Relaxed crystal structures

Gd3TiO6 (Ia-3), relaxed in r2SCAN:
{"group": "Ia-3", "cell": {"a": 10.49}, "sites": [["Ti", "8b", 0.25, 0.25, 0.25], ["Gd", "24d", 0.9667, 0, 0.25], ["O", "48e", 0.3822, 0.1591, 0.3741]]}

Gd7Ti5O20 (Pmc21), relaxed in r2SCAN:
{"group": "Pmc2_1", "cell": {"a": 7.394, "b": 11.261, "c": 10.393}, "sites": [["Gd", "2a", 0, 0.9713, 0.1117], ["Ti", "2a", 0, 0.3001, 0.1394], ["Ti", "2a", 0, 0.6275, 0.1728], ["O", "2a", 0, 0.6099, 0.004], ["O", "2a", 0, 0.7899, 0.2256], ["O", "2a", 0, 0.471, 0.2425], ["O", "2a", 0, 0.1373, 0.258], ["O", "2a", 0, 0.149, 0.0003], ["Gd", "2b", 0.5, 0.9713, 0.1122], ["Gd", "2b", 0.5, 0.3102, 0.1362], ["Ti", "2b", 0.5, 0.6295, 0.1767], ["O", "2b", 0.5, 0.5915, 0.0108], ["O", "2b", 0.5, 0.7903, 0.2237], ["O", "2b", 0.5, 0.4797, 0.2614], ["O", "2b", 0.5, 0.1383, 0.2651], ["O", "2b", 0.5, 0.1496, 0.9948], ["Gd", "4c", 0.2431, 0.4708, 0.3855], ["Gd", "4c", 0.2449, 0.8042, 0.3681], ["Ti", "4c", 0.2479, 0.1325, 0.3209], ["O", "4c", 0.2491, 0.0982, 0.488], ["O", "4c", 0.2389, 0.2928, 0.2671], ["O", "4c", 0.25, 0.9805, 0.2428], ["O", "4c", 0.2489, 0.6308, 0.2372], ["O", "4c", 0.2211, 0.3557, 0.0129]]}

Gd7Ti5O20 (Pm), relaxed in r2SCAN:
{"group": "Pm", "cell": {"a": 10.382, "b": 3.713, "c": 11.224, "beta": 88.89}, "sites": [["Ti", "1a", 0.1117, 0, 0.2222], ["Gd", "1b", 0.3792, 0.5, 0.7207], ["Gd", "1b", 0.8758, 0.5, 0.7687], ["Gd", "1a", 0.6031, 0, 0.2699], ["Gd", "1a", 0.1292, 0, 0.552], ["Gd", "1b", 0.3468, 0.5, 0.06], ["Gd", "1b", 0.8633, 0.5, 0.4249], ["Gd", "1a", 0.6271, 0, 0.9398], ["Ti", "1a", 0.1611, 0, 0.8832], ["Ti", "1b", 0.3093, 0.5, 0.3726], ["Ti", "1b", 0.8216, 0.5, 0.114], ["Ti", "1a", 0.6687, 0, 0.6093], ["O", "1a", -0.0012, 0, 0.8399], ["O", "1b", 0.474, 0.5, 0.329], ["O", "1b", 0.9839, 0.5, 0.1572], ["O", "1a", 0.5011, 0, 0.6444], ["O", "1a", 0.1983, 0, 0.0507], ["O", "1b", 0.2703, 0.5, 0.5359], ["O", "1b", 0.7692, 0.5, 0.951], ["O", "1a", 0.7224, 0, 0.447], ["O", "1a", 0.2474, 0, 0.7305], ["O", "1b", 0.2075, 0.5, 0.2319], ["O", "1b", 0.7312, 0.5, 0.262], ["O", "1a", 0.7472, 0, 0.7607], ["O", "1a", 0.2548, 0, 0.3712], ["O", "1b", 0.2216, 0.5, 0.8867], ["O", "1b", 0.7273, 0.5, 0.6061], ["O", "1a", 0.7573, 0, 0.11], ["O", "1a", 0.4771, 0, 0.1006], ["O", "1b", -0.0007, 0.5, 0.5933], ["O", "1b", 0.4947, 0.5, 0.8927], ["O", "1a", -0.0015, 0, 0.3766]]}

Gd7Ti5O20 (P1), relaxed in r2SCAN:
{"group": "P1", "cell": {"a": 10.406, "b": 3.732, "c": 11.195, "alpha": 89.8, "beta": 88.91, "gamma": 88.97}, "sites": [["Ti", "1a", 0.1117, 0.02, 0.2222], ["Gd", "1a", 0.3771, 0.4799, 0.7176], ["Gd", "1a", 0.8762, 0.4706, 0.7669], ["Gd", "1a", 0.6015, -0.0304, 0.2664], ["Gd", "1a", 0.128, -0.0146, 0.5486], ["Gd", "1a", 0.3461, 0.4807, 0.0566], ["Gd", "1a", 0.8608, 0.4722, 0.4241], ["Gd", "1a", 0.6237, -0.0329, 0.9355], ["Ti", "1a", 0.1613, -0.0184, 0.8808], ["Ti", "1a", 0.3074, 0.4935, 0.3681], ["Ti", "1a", 0.8174, 0.429, 0.1092], ["Ti", "1a", 0.6682, -0.0262, 0.6076], ["O", "1a", 0.9985, -0.0267, 0.8386], ["O", "1a", 0.4712, 0.4791, 0.3222], ["O", "1a", 0.9795, 0.3575, 0.1473], ["O", "1a", 0.5012, -0.0228, 0.6436], ["O", "1a", 0.2041, 0.9877, 0.0465], ["O", "1a", 0.269, 0.4878, 0.5314], ["O", "1a", 0.7651, 0.4603, 0.9475], ["O", "1a", 0.7212, -0.0263, 0.4447], ["O", "1a", 0.2468, -0.0143, 0.7268], ["O", "1a", 0.1998, 0.5088, 0.2299], ["O", "1a", 0.7307, 0.4626, 0.2589], ["O", "1a", 0.7484, -0.0273, 0.758], ["O", "1a", 0.2564, -0.002, 0.3665], ["O", "1a", 0.2203, 0.4841, 0.8826], ["O", "1a", 0.7263, 0.4724, 0.6039], ["O", "1a", 0.7522, -0.0467, 0.106], ["O", "1a", 0.4771, -0.0242, 0.0973], ["O", "1a", 0.9989, 0.4845, 0.591], ["O", "1a", 0.4924, 0.4761, 0.8895], ["O", "1a", 0.997, 0.97, 0.3754]]}

Gd8Ti4O19 (P-1), relaxed in r2SCAN:
{"group": "P-1", "cell": {"a": 10.541, "b": 7.446, "c": 11.318, "alpha": 90, "beta": 89.81, "gamma": 90.01}, "sites": [["Gd", "2i", 0.113, 0.1244, 0.2223], ["Gd", "2i", 0.1128, 0.6256, 0.2224], ["Gd", "2i", 0.1361, 0.124, 0.5582], ["Gd", "2i", 0.1351, 0.626, 0.5578], ["Gd", "2i", 0.3876, 0.3755, 0.7226], ["Gd", "2i", 0.3922, 0.8744, 0.7198], ["Gd", "2i", 0.3641, 0.3757, 0.0557], ["Gd", "2i", 0.3653, 0.8743, 0.0574], ["Ti", "2i", 0.1744, 0.1281, 0.8792], ["Ti", "2i", 0.1737, 0.622, 0.8793], ["Ti", "2i", 0.3229, 0.3759, 0.3807], ["Ti", "2i", 0.3233, 0.8741, 0.3803], ["O", "2i", 0.0107, 0.1219, 0.8411], ["O", "2i", 0.0091, 0.6282, 0.8441], ["O", "2i", 0.225, 0.114, 0.0381], ["O", "2i", 0.2236, 0.6361, 0.0382], ["O", "2i", 0.2609, 0.1154, 0.7336], ["O", "2i", 0.2596, 0.6346, 0.7331], ["O", "2i", 0.2665, 0.1259, 0.3833], ["O", "2i", 0.2624, 0.6241, 0.3835], ["O", "2i", 0.4951, 0.1281, 0.1048], ["O", "2i", 0.4918, 0.622, 0.1055], ["O", "2i", 0.4875, 0.3788, 0.3479], ["O", "2i", 0.488, 0.8713, 0.3466], ["O", "2i", 0.275, 0.3753, 0.5433], ["O", "2i", 0.2751, 0.8747, 0.541], ["O", "2i", 0.2431, 0.3756, 0.2288], ["O", "2i", 0.2421, 0.8745, 0.2315], ["O", "2i", 0.2408, 0.3752, 0.8827], ["O", "2i", 0.0066, 0.3753, 0.6051], ["O", "2i", 0.0044, 0.8747, 0.6032]]}

Ti12O23(O2) (Cm), relaxed in r2SCAN:
{"group": "Cm", "cell": {"a": 15.037, "b": 11.228, "c": 12.228, "beta": 123.56}, "sites": [["Ti", "2a", 0.1414, 0, 0.947], ["Ti", "2a", 0.6349, 0, 0.4457], ["Ti", "2a", 0.8543, 0, 0.0515], ["Ti", "2a", 0.3563, 0, 0.5531], ["Ti", "2a", 0.3482, 0, 0.2522], ["Ti", "2a", 0.8552, 0, 0.7557], ["Ti", "2a", 0.6433, 0, 0.7443], ["Ti", "2a", 0.1393, 0, 0.2519], ["Ti", "4b", 0.1379, 0.3338, 0.9469], ["Ti", "4b", 0.6368, 0.3319, 0.4483], ["Ti", "4b", 0.8543, 0.3317, 0.0518], ["Ti", "4b", 0.3533, 0.3319, 0.5516], ["Ti", "4b", 0.3519, 0.333, 0.2544], ["Ti", "4b", 0.8496, 0.3336, 0.7518], ["Ti", "4b", 0.6405, 0.3298, 0.7464], ["Ti", "4b", 0.1404, 0.3335, 0.2452], ["O", "4b", -0.0004, 0.0649, 0.8941], ["O", "4b", 0.1822, 0.0646, 0.1323], ["O", "2a", 0.4957, 0, 0.3695], ["O", "2a", 0.995, 0, 0.1315], ["O", "2a", 0.4958, 0, 0.6287], ["O", "2a", 0.3113, 0, 0.0588], ["O", "2a", 0.8297, 0, 0.5684], ["O", "2a", 0.6706, 0, 0.937], ["O", "2a", 0.167, 0, 0.4331], ["O", "2a", 0.6855, 0, 0.628], ["O", "2a", 0.8115, 0, 0.8714], ["O", "2a", 0.3097, 0, 0.3716], ["O", "2a", 0.1336, 0, 0.7878], ["O", "2a", 0.6438, 0, 0.2875], ["O", "2a", 0.8481, 0, 0.2112], ["O", "2a", 0.3514, 0, 0.7128], ["O", "4b", -0.0017, 0.3302, 0.8656], ["O", "4b", 0.4979, 0.3379, 0.3746], ["O", "4b", 0.994, 0.339, 0.126], ["O", "4b", 0.4938, 0.3294, 0.6316], ["O", "4b", 0.3248, 0.3336, 0.0617], ["O", "4b", 0.8208, 0.3348, 0.5589], ["O", "4b", 0.6742, 0.3291, 0.9349], ["O", "4b", 0.1684, 0.3347, 0.438], ["O", "4b", 0.1819, 0.33, 0.1263], ["O", "4b", 0.6813, 0.3378, 0.6282], ["O", "4b", 0.8116, 0.3376, 0.8719], ["O", "4b", 0.3095, 0.3326, 0.3714], ["O", "4b", 0.1444, 0.3346, 0.7837], ["O", "4b", 0.6386, 0.3301, 0.2879], ["O", "4b", 0.8604, 0.3307, 0.2184], ["O", "4b", 0.341, 0.3304, 0.7054]]}

Ti12O23(O2) (Cm), relaxed in HSE06:
{"group": "Cm", "cell": {"a": 14.982, "b": 11.202, "c": 12.187, "beta": 123.6}, "sites": [["Ti", "2a", 0.1414, 0, 0.947], ["Ti", "2a", 0.6344, 0, 0.4455], ["Ti", "2a", 0.8549, 0, 0.0527], ["Ti", "2a", 0.3571, 0, 0.5541], ["Ti", "2a", 0.3482, 0, 0.2526], ["Ti", "2a", 0.8549, 0, 0.7556], ["Ti", "2a", 0.6438, 0, 0.7453], ["Ti", "2a", 0.1396, 0, 0.2525], ["Ti", "4b", 0.1372, 0.3339, 0.9466], ["Ti", "4b", 0.6361, 0.3319, 0.4478], ["Ti", "4b", 0.8547, 0.3315, 0.0527], ["Ti", "4b", 0.3541, 0.332, 0.5526], ["Ti", "4b", 0.3514, 0.333, 0.2543], ["Ti", "4b", 0.8492, 0.3336, 0.7516], ["Ti", "4b", 0.641, 0.3296, 0.7472], ["Ti", "4b", 0.1407, 0.3335, 0.246], ["O", "4b", -0.0004, 0.0641, 0.8932], ["O", "4b", 0.1821, 0.0639, 0.1326], ["O", "2a", 0.4957, 0, 0.3698], ["O", "2a", 0.995, 0, 0.1322], ["O", "2a", 0.4958, 0, 0.629], ["O", "2a", 0.3116, 0, 0.0596], ["O", "2a", 0.8303, 0, 0.5695], ["O", "2a", 0.6702, 0, 0.9368], ["O", "2a", 0.1662, 0, 0.4325], ["O", "2a", 0.6856, 0, 0.6286], ["O", "2a", 0.8113, 0, 0.8716], ["O", "2a", 0.3095, 0, 0.3717], ["O", "2a", 0.1341, 0, 0.7886], ["O", "2a", 0.6432, 0, 0.2877], ["O", "2a", 0.8488, 0, 0.2119], ["O", "2a", 0.3513, 0, 0.7129], ["O", "4b", -0.0016, 0.3308, 0.8661], ["O", "4b", 0.4979, 0.3372, 0.3748], ["O", "4b", 0.9938, 0.3386, 0.1265], ["O", "4b", 0.4939, 0.3297, 0.6319], ["O", "4b", 0.3254, 0.3337, 0.0629], ["O", "4b", 0.8215, 0.3348, 0.56], ["O", "4b", 0.674, 0.3291, 0.9348], ["O", "4b", 0.1678, 0.3348, 0.4375], ["O", "4b", 0.182, 0.3308, 0.127], ["O", "4b", 0.6815, 0.3373, 0.6287], ["O", "4b", 0.8114, 0.337, 0.8718], ["O", "4b", 0.3093, 0.3326, 0.3714], ["O", "4b", 0.1439, 0.3347, 0.7841], ["O", "4b", 0.6384, 0.3301, 0.2884], ["O", "4b", 0.8601, 0.3307, 0.2184], ["O", "4b", 0.3415, 0.3303, 0.7056]]}

Gd15Ti9O40 (Pm), relaxed in r2SCAN:
{"group": "Pm", "cell": {"a": 10.438, "b": 7.442, "c": 11.299, "beta": 89.98}, "sites": [["Ti", "1a", 0.1394, 0, 0.3001], ["Gd", "1a", 0.1118, 0, 0.9746], ["Ti", "1a", 0.1724, 0, 0.6282], ["O", "1a", 0.0052, 0, 0.6086], ["O", "1a", 0.223, 0, 0.791], ["O", "1a", 0.2446, 0, 0.4729], ["O", "1a", 0.2581, 0, 0.1389], ["O", "1a", 0.001, 0, 0.1522], ["Gd", "1b", 0.1123, 0.5, 0.9759], ["Gd", "1b", 0.1357, 0.5, 0.3108], ["Ti", "1b", 0.1764, 0.5, 0.6296], ["O", "1b", 0.0126, 0.5, 0.5885], ["O", "1b", 0.2204, 0.5, 0.792], ["O", "1b", 0.2604, 0.5, 0.4801], ["O", "1b", 0.2657, 0.5, 0.1404], ["O", "1b", 0.995, 0.5, 0.1518], ["Gd", "2c", 0.3836, 0.246, 0.4712], ["Gd", "2c", 0.3622, 0.2493, 0.807], ["Ti", "2c", 0.3206, 0.2478, 0.1346], ["O", "2c", 0.4872, 0.2478, 0.103], ["O", "2c", 0.2659, 0.238, 0.2938], ["O", "2c", 0.2418, 0.2502, 0.9833], ["O", "2c", 0.2338, 0.2496, 0.6318], ["O", "2c", 0.0131, 0.2234, 0.3557], ["Gd", "1a", 0.6108, 0, 0.0312], ["Gd", "1a", 0.6363, 0, 0.6955], ["Ti", "1a", 0.676, 0, 0.3713], ["O", "1a", 0.5092, 0, 0.4035], ["O", "1a", 0.7261, 0, 0.2106], ["O", "1a", 0.7568, 0, 0.5217], ["O", "1a", 0.7649, 0, 0.8701], ["O", "1a", 0.4921, 0, 0.8575], ["Gd", "1b", 0.6108, 0.5, 0.0324], ["Gd", "1b", 0.6361, 0.5, 0.6943], ["Ti", "1b", 0.6759, 0.5, 0.3711], ["O", "1b", 0.5092, 0.5, 0.4025], ["O", "1b", 0.7263, 0.5, 0.2114], ["O", "1b", 0.7598, 0.5, 0.5205], ["O", "1b", 0.7637, 0.5, 0.8703], ["O", "1b", 0.492, 0.5, 0.8571], ["Gd", "2c", 0.889, 0.2466, 0.5281], ["Gd", "2c", 0.868, 0.2458, 0.1967], ["Ti", "2c", 0.8226, 0.2504, 0.8731], ["O", "2c", 0.9879, 0.2512, 0.9102], ["O", "2c", 0.7764, 0.2508, 0.7109], ["O", "2c", 0.74, 0.2498, 0.0228], ["O", "2c", 0.7367, 0.2493, 0.3691], ["O", "2c", 0.5051, 0.2486, 0.6455]]}

Ti12O23(O2) (C2/m), relaxed in r2SCAN:
{"group": "C2/m", "cell": {"a": 14.991, "b": 11.231, "c": 12.195, "beta": 123.37}, "sites": [["Ti", "4i", 0.8937, 0, 0.1997], ["Ti", "4i", 0.3908, 0, 0.6968], ["Ti", "4i", 0.1038, 0, 0.5026], ["Ti", "4i", 0.6073, 0, 0.0074], ["Ti", "8j", 0.8925, 0.3325, 0.1979], ["Ti", "8j", 0.3931, 0.3328, 0.6987], ["Ti", "8j", 0.1057, 0.3333, 0.5046], ["Ti", "8j", 0.6044, 0.3319, 0.0019], ["O", "8j", 0.7528, 0.065, 0.1477], ["O", "4i", 0.2519, 0, 0.6184], ["O", "4i", 0.0708, 0, 0.309], ["O", "4i", 0.583, 0, 0.819], ["O", "4i", 0.937, 0, 0.3797], ["O", "4i", 0.4393, 0, 0.8798], ["O", "4i", 0.8881, 0, 0.0366], ["O", "4i", 0.3985, 0, 0.5378], ["O", "8j", 0.7519, 0.3266, 0.1154], ["O", "8j", 0.2524, 0.3361, 0.6193], ["O", "8j", 0.0777, 0.3337, 0.3128], ["O", "8j", 0.5713, 0.3324, 0.8086], ["O", "8j", 0.9352, 0.3335, 0.377], ["O", "8j", 0.4341, 0.339, 0.8775], ["O", "8j", 0.9059, 0.3313, 0.0432], ["O", "8j", 0.3959, 0.3332, 0.5353]]}

Ti12O23(O2) (Cm), relaxed in r2SCAN:
{"group": "Cm", "cell": {"a": 10.351, "b": 11.352, "c": 7.554, "beta": 111.43}, "sites": [["Ti", "2a", 0, 0, 0], ["Ti", "2a", -0.0012, 0, 0.4978], ["Ti", "2a", 0.2532, 0, 0.8697], ["Ti", "2a", 0.2529, 0, 0.3825], ["Ti", "4b", 0.0021, 0.3319, -0.0015], ["Ti", "4b", 0.0019, 0.333, 0.5005], ["Ti", "4b", 0.2533, 0.3316, 0.8739], ["Ti", "4b", 0.2516, 0.3318, 0.3765], ["O", "4b", 0.2084, 0.0638, 0.1033], ["O", "2a", 0.2102, 0, 0.6043], ["O", "2a", 0.7972, 0, 0.39], ["O", "2a", 0.8004, 0, 0.9064], ["O", "2a", 0.4554, 0, 0.9904], ["O", "2a", 0.4536, 0, 0.4606], ["O", "2a", 0.0463, 0, 0.7722], ["O", "2a", 0.0476, 0, 0.2727], ["O", "4b", 0.2102, 0.3247, 0.1037], ["O", "4b", 0.2071, 0.3439, 0.6025], ["O", "4b", 0.7979, 0.3308, 0.425], ["O", "4b", 0.7971, 0.3315, 0.8703], ["O", "4b", 0.4568, 0.3318, 0.9791], ["O", "4b", 0.4607, 0.3331, 0.4779], ["O", "4b", 0.0466, 0.3378, 0.7725], ["O", "4b", 0.0455, 0.3306, 0.2712]]}

Ti12O23(O2) (C2/m), relaxed in r2SCAN:
{"group": "C2/m", "cell": {"a": 15.091, "b": 11.235, "c": 12.208, "beta": 123.74}, "sites": [["O", "4i", 0.5475, 0, 0.0284], ["Ti", "4i", 0.1417, 0, 0.9466], ["Ti", "4i", 0.6414, 0, 0.4464], ["Ti", "4i", 0.355, 0, 0.2542], ["Ti", "4i", 0.8541, 0, 0.7538], ["Ti", "8j", 0.1419, 0.3318, 0.9459], ["Ti", "8j", 0.641, 0.3338, 0.4464], ["Ti", "8j", 0.354, 0.3333, 0.2539], ["Ti", "8j", 0.8539, 0.3315, 0.7523], ["O", "4i", 0.002, 0, 0.8665], ["O", "4i", 0.5018, 0, 0.3687], ["O", "4i", 0.3274, 0, 0.0642], ["O", "4i", 0.8263, 0, 0.5617], ["O", "4i", 0.1844, 0, 0.1261], ["O", "4i", 0.6851, 0, 0.6269], ["O", "4i", 0.1496, 0, 0.7865], ["O", "4i", 0.6467, 0, 0.2859], ["O", "8j", 0.0016, 0.3246, 0.8608], ["O", "8j", 0.5014, 0.3341, 0.3677], ["O", "8j", 0.3248, 0.334, 0.0623], ["O", "8j", 0.8268, 0.333, 0.5627], ["O", "8j", 0.1851, 0.327, 0.1272], ["O", "8j", 0.6852, 0.3339, 0.6266], ["O", "8j", 0.1475, 0.3333, 0.7854], ["O", "8j", 0.6496, 0.3345, 0.288]]}
